Relaxed surfaces of Fe2Pd5 (I4/mmm)

Miller indices refer to the conventional cell with roughly a = 2.7 Å, c = 26.6 Å. A slab's termination, or an adsorbate's site, needn't be the most stable one. Unless it was free, the lattice is the bulk crystal's, which may come from another functional.

A (107) slab (10 Fe and 25 Pd atoms, net moment 40.3 μB), relaxed in r2SCAN:
35
Lattice="2.7383 0 0 -1.3691 16.4045 0 0 0 23.3364" pbc="T T F"
Pd 1.369 2.135 7.206
Pd 0 4.655 7.193
Pd 0 9.113 7.189
Pd 0 14.064 7.249
Fe 1.369 6.883 7.321
Pd 1.369 11.604 7.265
Fe 1.369 16.273 7.372
Fe 1.369 5.318 9.345
Pd 1.369 0.591 9.445
Pd 0 7.564 9.395
Fe 1.369 14.724 9.377
Pd 0 3.067 9.479
Pd 1.369 10.03 9.468
Pd 0 12.493 9.559
Fe 1.369 3.709 11.63
Pd 0 5.935 11.552
Pd 0 15.341 11.583
Pd 1.369 8.406 11.668
Fe 1.369 13.102 11.707
Pd 0 1.471 11.754
Pd 0 10.876 11.784
Pd 0 4.319 13.778
Pd 1.369 6.781 13.869
Pd 0 9.247 13.942
Pd 0 13.744 13.857
Pd 1.369 16.22 13.891
Fe 1.369 2.087 13.959
Fe 1.369 11.493 13.991
Fe 1.369 0.539 15.965
Fe 1.369 9.928 16.016
Pd 0 2.747 16.088
Pd 1.369 5.207 16.071
Pd 0 7.699 16.147
Pd 0 12.157 16.143
Pd 1.369 14.677 16.13

A (001) slab (2 Fe and 5 Pd atoms, net moment 8.1 μB), relaxed in r2SCAN:
7
Lattice="2.7383 0 0 0 2.7383 0 0 0 25.5224" pbc="T T F"
Pd 0 0 7.182
Fe 1.369 1.369 8.933
Pd 0 0 10.721
Pd 1.369 1.369 12.761
Pd 0 0 14.801
Fe 1.369 1.369 16.59
Pd 0 0 18.34

A (110) slab (12 Fe and 30 Pd atoms, net moment 48.9 μB), relaxed in r2SCAN:
42
Lattice="3.8725 0 0 -1.9362 13.3137 0 0 0 23.9612" pbc="T T F"
Pd 0 0 7.13
Pd 1.936 5.539 7.123
Pd 0 7.775 7.123
Pd 1.936 2.116 7.151
Pd 0 11.198 7.151
Fe 0 3.799 7.32
Fe 1.936 9.514 7.32
Pd 1.936 0 9.036
Pd 0 2.011 9.084
Fe 1.936 3.827 9.111
Pd 0 5.654 9.055
Pd 1.936 7.66 9.055
Fe 0 9.487 9.111
Pd 1.936 11.303 9.084
Pd 0 0 11.013
Pd 1.936 2.042 11.021
Fe 0 3.827 10.992
Pd 1.936 5.616 11.019
Pd 0 7.698 11.019
Fe 1.936 9.487 10.992
Pd 0 11.272 11.021
Pd 1.936 0 12.948
Pd 0 2.042 12.94
Pd 0 5.616 12.942
Pd 1.936 7.698 12.942
Pd 1.936 11.272 12.94
Fe 1.936 3.827 12.969
Fe 0 9.487 12.969
Pd 0 0 14.925
Pd 1.936 2.011 14.877
Fe 0 3.827 14.85
Pd 1.936 5.654 14.907
Pd 0 7.66 14.907
Fe 1.936 9.487 14.85
Pd 0 11.303 14.877
Fe 1.936 3.799 16.641
Fe 0 9.514 16.641
Pd 1.936 0 16.831
Pd 0 2.116 16.81
Pd 0 5.539 16.838
Pd 1.936 7.775 16.838
Pd 1.936 11.198 16.81

A (217) slab (18 Fe and 45 Pd atoms, net moment 73.7 μB), relaxed in r2SCAN:
63
Lattice="6.1229 0 0 0.6123 13.9866 0 0 0 23.693" pbc="T T F"
Pd 0.643 3.337 7.243
Pd 4.343 6.991 7.236
Pd 6.183 9.312 7.222
Pd 4.908 1.139 7.265
Pd 3.704 12.969 7.287
Fe 2.51 5.145 7.409
Fe 1.957 11.108 7.392
Pd 4.278 3.622 8.25
Pd 2.432 1.482 8.297
Pd 1.791 7.404 8.292
Pd 3.672 9.529 8.253
Fe 5.461 11.483 8.337
Pd 1.164 13.319 8.342
Fe 6.098 5.517 8.368
Pd 6.141 1.859 9.52
Pd 1.849 3.987 9.521
Fe 3.655 5.911 9.483
Pd 5.524 7.795 9.527
Pd 1.231 9.944 9.522
Fe 3.029 11.846 9.505
Pd 4.91 13.705 9.59
Pd 5.497 4.387 10.638
Pd 4.89 10.347 10.641
Pd 1.846 0.112 10.716
Pd 3.684 2.242 10.669
Fe 1.224 6.282 10.671
Pd 3.065 8.169 10.683
Fe 0.621 12.232 10.731
Pd 1.225 2.627 11.846
Pd 3.052 4.758 11.802
Fe 4.893 6.648 11.815
Pd 2.457 10.703 11.825
Pd 5.52 0.496 11.891
Pd 0.604 8.537 11.868
Fe 4.291 12.593 11.878
Pd 4.888 3.011 13.024
Pd 0.604 5.142 12.977
Fe 2.44 7.008 12.962
Pd 6.12 11.071 13.01
Fe 1.838 12.958 13.022
Pd 3.075 0.866 13.055
Pd 4.295 8.894 13.052
Pd 4.275 5.535 14.103
Pd 0.6 1.267 14.172
Pd 2.431 3.395 14.173
Fe 6.156 7.394 14.188
Pd 1.831 9.296 14.171
Pd 3.66 11.445 14.166
Fe 5.529 13.329 14.21
Fe 3.086 13.723 15.325
Pd 4.294 1.632 15.443
Pd 6.14 3.772 15.396
Pd 1.898 5.921 15.351
Fe 3.724 7.757 15.356
Pd 5.513 9.711 15.44
Pd 1.27 11.836 15.401
Fe 6.062 0.109 16.284
Fe 1.104 8.132 16.301
Pd 1.806 1.916 16.45
Pd 3.664 4.115 16.428
Pd 5.48 6.271 16.406
Pd 3.001 9.928 16.471
Pd 4.842 12.249 16.457

A (105) slab (10 Fe and 25 Pd atoms, net moment 40.6 μB), relaxed in r2SCAN with the first 13 atoms held:
35
Lattice="2.7383 0 0 -1.3691 14.9706 0 0 0 26.059" pbc="T T F"
Pd 1.369 11.214 10.928
Pd 0 8.77 11.211
Fe 1.369 6.559 11.613
Pd 0 4.337 12.01
Pd 1.369 1.869 12.281
Fe 1.369 14.617 12.678
Pd 0 12.407 13.081
Pd 1.369 9.962 13.363
Pd 0 7.517 13.646
Fe 1.369 5.307 14.049
Pd 0 3.085 14.446
Pd 1.369 0.617 14.716
Fe 1.369 13.365 15.113
Pd 0 6.833 7.232
Pd 1.369 4.326 7.466
Fe 0 2.135 7.943
Pd 0 14.911 8.16
Pd 1.369 12.48 8.515
Pd 0 10.023 8.776
Fe 1.369 7.861 9.144
Pd 0 5.615 9.593
Pd 1.369 3.132 9.891
Fe 0 0.888 10.191
Pd 0 13.667 10.653
Pd 0 11.139 15.466
Pd 1.369 8.707 15.795
Pd 0 6.271 16.064
Fe 1.369 4.062 16.495
Pd 0 1.735 16.917
Pd 0 14.279 17.199
Fe 1.369 12.099 17.413
Pd 0 9.952 17.904
Pd 1.369 7.496 18.21
Pd 0 5.083 18.538
Fe 1.369 2.95 18.667

A (109) slab (12 Fe and 30 Pd atoms, net moment 48.5 μB), relaxed in r2SCAN:
42
Lattice="2.7383 0 0 -1.3691 18.1409 0 0 0 25.9357" pbc="T T F"
Pd 0 5.901 7.172
Fe 1.369 8.04 7.486
Pd 0 10.2 7.642
Pd 1.369 12.609 8.02
Pd 0 15.02 8.276
Fe 1.369 17.181 8.66
Pd 1.369 1.281 8.75
Pd 0 3.76 8.994
Fe 1.369 6.005 9.374
Pd 0 8.302 9.63
Pd 1.369 10.75 10.025
Pd 0 13.176 10.403
Fe 1.369 15.411 10.468
Pd 0 17.646 10.809
Pd 0 1.961 11.116
Fe 1.369 4.203 11.228
Pd 0 6.418 11.562
Pd 1.369 8.862 11.994
Pd 0 11.295 12.432
Fe 1.369 13.508 12.611
Pd 0 15.737 12.734
Pd 0 0.085 13.202
Fe 1.369 2.314 13.324
Pd 0 4.527 13.504
Pd 1.369 6.961 13.941
Pd 0 9.404 14.373
Fe 1.369 11.619 14.708
Pd 0 13.861 14.82
Pd 1.369 16.317 15.127
Fe 1.369 0.412 15.468
Pd 0 2.646 15.532
Pd 1.369 5.073 15.91
Pd 0 7.52 16.305
Fe 1.369 9.817 16.562
Pd 0 12.062 16.942
Pd 1.369 14.541 17.185
Fe 0 16.782 17.275
Pd 0 0.802 17.66
Pd 1.369 3.213 17.916
Pd 0 5.622 18.293
Fe 1.369 7.782 18.45
Pd 0 9.921 18.764

A (219) slab (20 Fe and 50 Pd atoms, net moment 81.1 μB), relaxed in r2SCAN with the first 26 atoms held:
70
Lattice="6.1229 0 0 -1.8369 14.4091 0 0 0 25.3786" pbc="T T F"
Pd 1.225 13.69 10.751
Fe -0.612 11.81 10.866
Pd 3.674 9.918 10.987
Pd 1.837 7.77 11.213
Fe 0 5.877 11.334
Pd 4.286 3.997 11.45
Pd 2.449 1.873 11.666
Pd -1.225 14.159 11.882
Fe 3.061 12.278 11.998
Pd 1.225 10.386 12.119
Pd -0.612 8.238 12.345
Fe 3.674 6.346 12.465
Pd 1.837 4.465 12.581
Pd 0 2.342 12.797
Pd 4.286 0.218 13.014
Fe 0.612 12.747 13.129
Pd -1.225 10.854 13.25
Pd 3.061 8.706 13.476
Fe 1.225 6.814 13.597
Pd -0.612 4.934 13.713
Pd 3.674 2.81 13.929
Pd 1.837 0.686 14.145
Fe 4.286 13.215 14.261
Pd 2.449 11.323 14.382
Pd 0.612 9.175 14.608
Fe 4.898 7.282 14.728
Pd 6.086 0.039 7.257
Pd 2.487 12.293 7.434
Pd 4.953 8.639 7.664
Fe 0.705 10.47 7.712
Pd 3.12 6.324 7.866
Pd 5.588 2.645 8.115
Fe 1.27 4.49 8.18
Pd 3.669 0.479 8.295
Pd -0.048 12.77 8.444
Fe 4.26 10.915 8.643
Pd 2.451 8.95 8.66
Pd 0.577 6.827 8.873
Pd 3.092 3.07 9.106
Fe 4.894 4.953 9.104
Pd 1.262 0.965 9.383
Fe 1.828 11.351 9.731
Pd 3.688 13.236 9.656
Pd 0.019 9.43 9.899
Pd 4.304 7.308 10.08
Fe 2.443 5.43 10.195
Pd 0.633 3.512 10.369
Pd 4.903 1.412 10.53
Pd 3.059 5.397 14.843
Pd 1.211 3.277 15.062
Pd 5.49 1.176 15.222
Fe 1.845 13.665 15.4
Pd -0.012 11.787 15.512
Pd 4.271 9.673 15.687
Fe 2.463 7.737 15.862
Pd 0.6 5.837 15.968
Pd 4.894 3.74 16.256
Pd 3.051 1.642 16.466
Fe -0.603 14.146 16.488
Pd 3.713 12.269 16.72
Fe 0.026 8.184 16.921
Pd 1.841 10.13 16.94
Pd 4.33 6.308 17.123
Pd 2.415 4.233 17.289
Fe 4.827 0.189 17.411
Pd 0.567 2.004 17.451
Pd 1.164 12.762 17.727
Fe 3.633 8.624 17.861
Pd -0.658 10.466 17.926
Pd 1.824 6.856 18.16

A (105) slab (20 Fe and 50 Pd atoms, net moment 80.5 μB), relaxed in r2SCAN:
70
Lattice="2.7383 0 0 0 29.9412 0 0 0 26.456" pbc="T T F"
Pd 0 29.768 7.205
Pd 0 12.385 7.506
Pd 1.369 27.366 7.495
Fe 1.369 10.271 8.005
Fe 0 25.234 7.983
Pd 0 8.071 8.179
Pd 1.369 23.036 8.177
Pd 1.369 5.612 8.538
Pd 0 20.577 8.543
Fe 0 3.402 9.009
Fe 1.369 18.375 9.024
Pd 1.369 1.237 9.149
Pd 0 16.187 9.183
Pd 1.369 13.78 9.494
Pd 0 28.693 9.608
Pd 0 11.311 9.936
Pd 1.369 26.24 9.932
Fe 1.369 9.063 10.218
Fe 0 24.016 10.219
Pd 0 6.861 10.668
Pd 1.369 21.823 10.673
Pd 1.369 4.415 10.971
Pd 0 19.377 10.978
Fe 0 2.169 11.218
Fe 1.369 17.118 11.218
Pd 0 14.922 11.685
Pd 1.369 29.924 11.705
Pd 1.369 12.497 12.025
Pd 0 27.463 12.032
Pd 0 10.01 12.288
Pd 1.369 24.973 12.301
Fe 1.369 7.819 12.706
Fe 0 22.793 12.716
Pd 0 5.621 13.139
Pd 1.369 20.594 13.141
Pd 1.369 3.089 13.317
Pd 0 18.057 13.315
Fe 0 0.891 13.75
Fe 1.369 15.858 13.74
Pd 0 13.678 14.155
Pd 1.369 28.641 14.168
Pd 1.369 11.188 14.424
Pd 0 26.154 14.431
Pd 0 8.727 14.751
Pd 1.369 23.729 14.771
Fe 1.369 6.541 15.238
Fe 0 21.533 15.239
Pd 0 4.295 15.485
Pd 1.369 19.274 15.478
Pd 1.369 1.849 15.788
Pd 0 16.828 15.783
Fe 1.369 14.635 16.237
Fe 0 29.588 16.238
Pd 0 12.411 16.524
Pd 1.369 27.34 16.52
Pd 1.369 9.958 16.848
Pd 0 24.871 16.963
Pd 0 7.473 17.307
Pd 1.369 22.464 17.273
Fe 1.369 5.308 17.447
Fe 0 20.276 17.432
Pd 0 3.098 17.918
Pd 1.369 18.075 17.913
Pd 1.369 0.639 18.277
Pd 0 15.615 18.279
Fe 1.369 13.417 18.474
Fe 0 28.38 18.451
Pd 1.369 26.266 18.95
Pd 0 11.285 18.961
Pd 1.369 8.883 19.251

A (101) slab (8 Fe and 20 Pd atoms, net moment 32.6 μB), relaxed in r2SCAN:
28
Lattice="2.7383 0 0 -1.3691 13.384 0 0 0 24.7572" pbc="T T F"
Pd 1.369 2.035 7.299
Pd 1.369 5.217 7.569
Fe 1.369 9.26 8.149
Pd 1.369 13.187 8.287
Fe 0 3.496 8.873
Pd 0 7.274 8.922
Pd 0 11.021 9.322
Pd 1.369 1.587 9.962
Pd 1.369 5.199 10.287
Fe 1.369 9.005 10.557
Pd 1.369 12.813 11.032
Fe 0 3.241 11.457
Pd 0 7.109 11.772
Pd 0 10.638 12.099
Pd 1.369 1.346 12.658
Pd 1.369 4.874 12.985
Fe 1.369 8.742 13.301
Pd 1.369 12.554 13.725
Fe 0 2.978 14.201
Pd 0 6.785 14.47
Pd 0 10.396 14.795
Pd 1.369 0.963 15.435
Pd 1.369 4.71 15.835
Fe 1.369 8.487 15.884
Pd 1.369 12.18 16.47
Fe 0 2.723 16.608
Pd 0 6.767 17.189
Pd 0 9.948 17.458

A (219) slab (20 Fe and 50 Pd atoms, net moment 81.4 μB), relaxed in r2SCAN:
70
Lattice="6.1229 0 0 -1.8369 14.4091 0 0 0 25.3685" pbc="T T F"
Pd 4.308 7.225 7.215
Pd 0.644 3.632 7.49
Fe 2.484 5.442 7.524
Pd 4.912 1.455 7.678
Pd 1.267 13.684 7.875
Pd 3.757 9.948 8.079
Fe -0.548 11.856 8.147
Pd 1.811 7.794 8.228
Pd 4.279 4.005 8.459
Fe -0.008 5.902 8.472
Pd 2.43 1.861 8.66
Pd -1.277 14.157 8.874
Pd 1.25 10.395 9.098
Fe 3.039 12.294 9.065
Pd -0.59 8.27 9.39
Fe 3.661 6.377 9.534
Pd 1.852 4.446 9.718
Pd 0.018 2.339 9.873
Pd 4.302 0.218 10.103
Fe 0.599 12.76 10.171
Pd -1.215 10.853 10.343
Pd 3.074 8.721 10.511
Fe 1.221 6.837 10.639
Pd -0.625 4.934 10.784
Pd 3.678 2.8 10.971
Pd 1.841 0.681 11.182
Fe 4.287 13.228 11.328
Pd 2.44 11.337 11.435
Pd 0.62 9.187 11.655
Fe 4.906 7.292 11.801
Pd 3.062 5.411 11.919
Pd 1.231 3.274 12.137
Pd 5.518 1.16 12.345
Fe 1.839 13.689 12.491
Pd 0.005 11.801 12.572
Pd 4.281 9.633 12.796
Fe 2.447 7.745 12.877
Pd 0.604 5.865 13.024
Pd 4.892 3.751 13.231
Pd 3.061 1.614 13.45
Fe -0.619 14.143 13.568
Pd 3.666 12.248 13.713
Pd 1.846 10.097 13.934
Fe -0.001 8.206 14.041
Pd 4.282 6.344 14.187
Pd 2.445 4.225 14.398
Pd 0.625 2.091 14.585
Fe 4.902 0.188 14.729
Pd 1.212 12.713 14.858
Pd -0.622 10.581 15.026
Fe 3.687 8.674 15.197
Pd 1.821 6.807 15.265
Pd -0.018 4.686 15.496
Pd 4.271 2.579 15.651
Fe 2.462 0.648 15.835
Pd -1.247 13.164 15.979
Fe 1.247 9.14 16.303
Pd 3.036 11.039 16.271
Pd -0.56 7.277 16.495
Pd 3.693 5.164 16.709
Fe 0.008 1.123 16.896
Pd 1.844 3.02 16.91
Pd 2.475 13.64 17.141
Fe 4.834 9.578 17.222
Pd 0.529 11.486 17.289
Pd 3.019 7.75 17.493
Pd 1.211 5.57 17.69
Fe 3.639 1.583 17.845
Pd 5.479 3.393 17.879
Pd -0.022 14.209 18.154

A (215) slab (18 Fe and 45 Pd atoms, net moment 73.5 μB), relaxed in r2SCAN with the first 23 atoms held:
63
Lattice="6.1229 0 0 -3.0615 13.6612 0 0 0 24.8235" pbc="T T F"
Fe 3.061 11.304 10.523
Pd -1.225 13.178 10.72
Pd 3.674 1.647 10.859
Pd -0.612 3.777 10.997
Fe 1.225 5.65 11.195
Pd 3.061 7.536 11.389
Pd -1.225 9.692 11.522
Fe 0.612 11.578 11.716
Pd 2.449 13.452 11.914
Pd 1.225 1.921 12.052
Pd 3.061 4.051 12.191
Fe -1.225 5.925 12.388
Pd 0.612 7.811 12.583
Pd 2.449 9.967 12.715
Fe -1.837 11.853 12.91
Pd 3.061 0.065 13.107
Pd 4.898 2.195 13.246
Pd 0.612 4.326 13.384
Fe 2.449 6.199 13.582
Pd 4.286 8.085 13.776
Pd 0 10.241 13.909
Fe 1.837 12.127 14.103
Pd 0.612 0.34 14.301
Pd 0.091 12.235 7.293
Pd 4.918 0.817 7.366
Pd 0.647 3.011 7.53
Pd 4.34 6.676 7.837
Fe 2.504 4.821 7.851
Pd 0.044 9.006 7.976
Fe 1.941 10.791 8.287
Pd -2.457 12.614 8.316
Pd 2.445 1.078 8.411
Pd 4.279 3.226 8.548
Fe -0.027 5.101 8.832
Pd 1.786 6.996 8.926
Pd 3.659 9.116 9.061
Fe -0.676 11.02 9.346
Pd 1.235 12.907 9.57
Pd 0.02 1.366 9.671
Pd 1.856 3.474 9.851
Fe 3.662 5.398 9.979
Pd -0.599 7.272 10.186
Pd 1.237 9.414 10.339
Pd 2.437 2.478 14.446
Pd 4.278 4.61 14.559
Fe 0.022 6.468 14.787
Pd 1.829 8.372 14.934
Pd 3.665 10.512 15.091
Fe -0.594 12.402 15.298
Pd 4.351 0.675 15.525
Pd 0.025 2.77 15.683
Pd 1.893 4.893 15.827
Fe 3.724 6.728 15.972
Pd -0.611 8.667 16.222
Pd 1.281 10.765 16.355
Fe 3.082 12.687 16.466
Pd 1.834 0.874 16.667
Pd 3.673 3.031 16.775
Pd -0.639 5.171 16.915
Fe 1.119 7.026 16.946
Pd 3.016 8.804 17.275
Pd -1.285 11.107 17.441
Fe 0.553 12.901 17.372

A (104) slab (18 Fe and 45 Pd atoms, net moment 73.2 μB), relaxed in r2SCAN with the first 24 atoms held:
63
Lattice="2.7383 0 0 0 28.7922 0 0 0 26.3535" pbc="T T F"
Pd 0 16.47 11.033
Fe 1.369 6.17 11.237
Pd 0 24.626 11.427
Fe 1.369 14.289 11.616
Pd 0 3.989 11.821
Pd 1.369 22.213 11.915
Pd 0 12.121 12.205
Pd 1.369 1.553 12.299
Fe 0 20.045 12.503
Pd 1.369 9.709 12.693
Fe 0 28.164 12.883
Pd 1.369 17.864 13.087
Pd 0 7.297 13.181
Pd 1.369 25.996 13.471
Pd 0 15.428 13.565
Fe 1.369 5.128 13.77
Pd 0 23.584 13.959
Fe 1.369 13.248 14.149
Pd 0 2.947 14.353
Pd 1.369 21.172 14.447
Pd 0 11.079 14.737
Pd 1.369 0.511 14.831
Fe 0 19.003 15.036
Pd 1.369 8.667 15.225
Pd 0 14.2 7.262
Pd 1.369 11.771 7.662
Fe 0 22.023 7.695
Pd 1.369 19.893 7.986
Pd 0 9.354 8.156
Pd 0 17.472 8.499
Pd 1.369 28.135 8.498
Fe 1.369 7.247 8.813
Pd 0 25.734 8.91
Fe 1.369 15.312 9.11
Pd 0 5.08 9.259
Pd 1.369 23.359 9.327
Pd 0 13.147 9.708
Pd 1.369 2.641 9.756
Fe 0 21.098 9.948
Pd 1.369 10.742 10.175
Fe 0 0.491 10.305
Pd 1.369 18.908 10.547
Pd 0 8.349 10.684
Pd 1.369 27.09 10.963
Fe 0 27.116 15.441
Pd 1.369 16.8 15.579
Pd 0 6.23 15.688
Pd 1.369 24.865 16.048
Pd 0 14.372 16.096
Fe 1.369 4.055 16.315
Pd 0 22.492 16.493
Fe 1.369 12.188 16.701
Pd 0 1.916 16.894
Pd 1.369 20.106 17
Pd 0 9.926 17.327
Fe 0 17.969 17.422
Pd 1.369 28.305 17.399
Fe 0 26.179 17.692
Pd 1.369 7.552 17.755
Pd 1.369 15.822 18.103
Pd 0 5.151 18.153
Pd 0 13.402 18.662
Fe 1.369 11.27 18.954

A (215) slab (18 Fe and 45 Pd atoms, net moment 73.5 μB), relaxed in r2SCAN with the first 23 atoms held:
63
Lattice="6.1229 0 0 -3.0615 13.6612 0 0 0 24.8264" pbc="T T F"
Fe 0 5.102 10.526
Pd 1.837 6.988 10.72
Pd 3.674 9.143 10.853
Fe -0.612 11.03 11.047
Pd 1.225 12.903 11.245
Pd 0 1.372 11.383
Pd 1.837 3.502 11.522
Fe 3.674 5.376 11.719
Pd -0.612 7.262 11.914
Pd 1.225 9.418 12.046
Fe 3.061 11.304 12.241
Pd -1.225 13.178 12.438
Pd 3.674 1.647 12.577
Pd -0.612 3.777 12.715
Fe 1.225 5.65 12.913
Pd 3.061 7.536 13.107
Pd -1.225 9.692 13.24
Fe 0.612 11.578 13.434
Pd 2.449 13.452 13.632
Pd 1.225 1.921 13.77
Pd 3.061 4.051 13.909
Fe -1.225 5.925 14.106
Pd 0.612 7.811 14.301
Pd 3.156 6.021 7.276
Pd -1.172 8.384 7.37
Fe 0.697 10.204 7.699
Pd 2.481 12.06 7.723
Pd 1.236 0.565 7.876
Pd 3.088 2.791 8.008
Fe 4.988 4.553 8.289
Pd 0.598 6.404 8.301
Pd 2.451 8.557 8.389
Fe -1.877 10.488 8.666
Pd -0.049 12.35 8.806
Pd 4.875 0.823 8.937
Pd 0.593 2.943 9.071
Fe 2.388 4.813 9.352
Pd 4.301 6.712 9.551
Pd 0.018 8.846 9.694
Fe 1.824 10.755 9.839
Pd -2.44 12.627 10.068
Pd 2.466 1.101 10.183
Pd 4.303 3.221 10.351
Pd 2.442 9.964 14.446
Fe -1.822 11.836 14.643
Pd 3.048 0.084 14.779
Pd 4.888 2.191 14.954
Pd 0.607 4.311 15.072
Fe 2.464 6.199 15.296
Pd -1.778 8.159 15.551
Pd 0.047 10.258 15.7
Fe 1.878 12.124 15.809
Pd 0.623 0.342 16.073
Pd 2.466 2.463 16.204
Pd 4.344 4.556 16.331
Fe 0.031 6.459 16.45
Pd 1.829 8.33 16.691
Pd 3.641 10.574 16.809
Fe -0.671 12.424 16.792
Pd 4.261 0.541 17.105
Pd -0.002 2.715 17.279
Pd 1.797 4.885 17.414
Fe 3.617 6.662 17.374

A (112) slab (12 Fe and 30 Pd atoms, net moment 48.3 μB), relaxed in r2SCAN with the first 16 atoms held:
42
Lattice="3.8725 0 0 0 13.4538 0 0 0 25.4822" pbc="T T F"
Pd 1.936 10.873 10.678
Pd 0 12.896 10.972
Pd 1.936 1.466 11.266
Fe 0 3.23 11.523
Pd 1.936 5.005 11.781
Pd 0 7.055 12.079
Fe 1.936 8.831 12.338
Pd 0 10.594 12.594
Pd 1.936 12.618 12.888
Pd 0 1.188 13.183
Fe 1.936 2.951 13.439
Pd 0 4.727 13.697
Pd 1.936 6.776 13.995
Fe 0 8.552 14.254
Pd 1.936 10.316 14.51
Pd 0 12.339 14.804
Pd 0 0.039 7.253
Pd 1.936 2.076 7.49
Fe 0 3.729 7.867
Pd 1.936 5.49 7.92
Pd 0 7.694 8.233
Fe 1.936 9.403 8.657
Pd 0 11.083 8.69
Pd 1.936 13.131 9.045
Pd 0 1.722 9.386
Fe 1.936 3.51 9.646
Pd 0 5.322 9.847
Pd 1.936 7.314 10.131
Fe 0 9.096 10.448
Pd 1.936 0.87 15.087
Fe 0 2.668 15.326
Pd 1.936 4.464 15.637
Pd 0 6.441 15.907
Fe 1.936 8.274 16.106
Pd 0 10.103 16.415
Pd 1.936 12.061 16.764
Pd 0 0.686 17.022
Fe 1.936 2.382 17.087
Pd 0 4.081 17.535
Pd 1.936 6.287 17.842
Fe 0 8.024 17.843
Pd 1.936 9.608 18.282

A (112) slab (12 Fe and 30 Pd atoms, net moment 48.5 μB), relaxed in r2SCAN:
42
Lattice="3.8725 0 0 0 13.4538 0 0 0 25.4784" pbc="T T F"
Pd 0 7.796 7.175
Fe 1.936 9.404 7.65
Pd 0 11.095 7.681
Pd 1.936 13.191 7.952
Pd 0 1.818 8.264
Fe 1.936 3.467 8.625
Pd 0 5.229 8.677
Pd 1.936 7.262 9.024
Fe 0 9.1 9.384
Pd 1.936 10.926 9.613
Pd 0 12.921 9.838
Pd 1.936 1.459 10.17
Fe 0 3.226 10.45
Pd 1.936 5.005 10.657
Pd 0 7.026 10.946
Fe 1.936 8.818 11.203
Pd 0 10.602 11.5
Pd 1.936 12.632 11.787
Pd 0 1.193 12.09
Fe 1.936 2.964 12.348
Pd 0 4.727 12.602
Pd 1.936 6.776 12.876
Fe 0 8.539 13.131
Pd 1.936 10.311 13.389
Pd 0 12.325 13.691
Pd 1.936 0.901 13.978
Fe 0 2.685 14.276
Pd 1.936 4.477 14.533
Pd 0 6.498 14.821
Fe 1.936 8.277 15.028
Pd 0 10.044 15.309
Pd 1.936 12.036 15.64
Pd 0 0.577 15.865
Fe 1.936 2.403 16.095
Pd 0 4.242 16.455
Pd 1.936 6.274 16.801
Fe 0 8.036 16.853
Pd 1.936 9.685 17.214
Pd 0 11.766 17.526
Pd 1.936 0.408 17.798
Fe 0 2.099 17.828
Pd 1.936 3.707 18.304

A (103) slab (8 Fe and 20 Pd atoms, net moment 32.7 μB), relaxed in r2SCAN:
28
Lattice="2.7383 0 0 -1.3691 13.9329 0 0 0 24.3859" pbc="T T F"
Fe 1.369 7.804 7.373
Pd 1.369 0.008 7.682
Pd 0 5.702 7.844
Pd 1.369 11.603 8.317
Pd 1.369 3.334 8.576
Pd 0 9.27 8.897
Fe 0 1.282 9.388
Fe 1.369 7.047 9.681
Pd 0 13.133 10.264
Pd 0 4.899 10.481
Pd 1.369 10.731 10.905
Pd 1.369 2.518 11.241
Pd 0 8.339 11.53
Fe 0 0.441 12.109
Fe 1.369 6.226 12.276
Pd 0 12.261 12.856
Pd 0 4.15 13.145
Pd 1.369 9.869 13.48
Pd 1.369 1.769 13.905
Pd 0 7.467 14.122
Fe 1.369 13.554 14.705
Fe 1.369 5.386 14.997
Pd 0 11.33 15.489
Pd 0 3.334 15.81
Pd 1.369 8.998 16.069
Pd 1.369 0.966 16.542
Pd 0 6.66 16.704
Fe 1.369 12.797 17.013
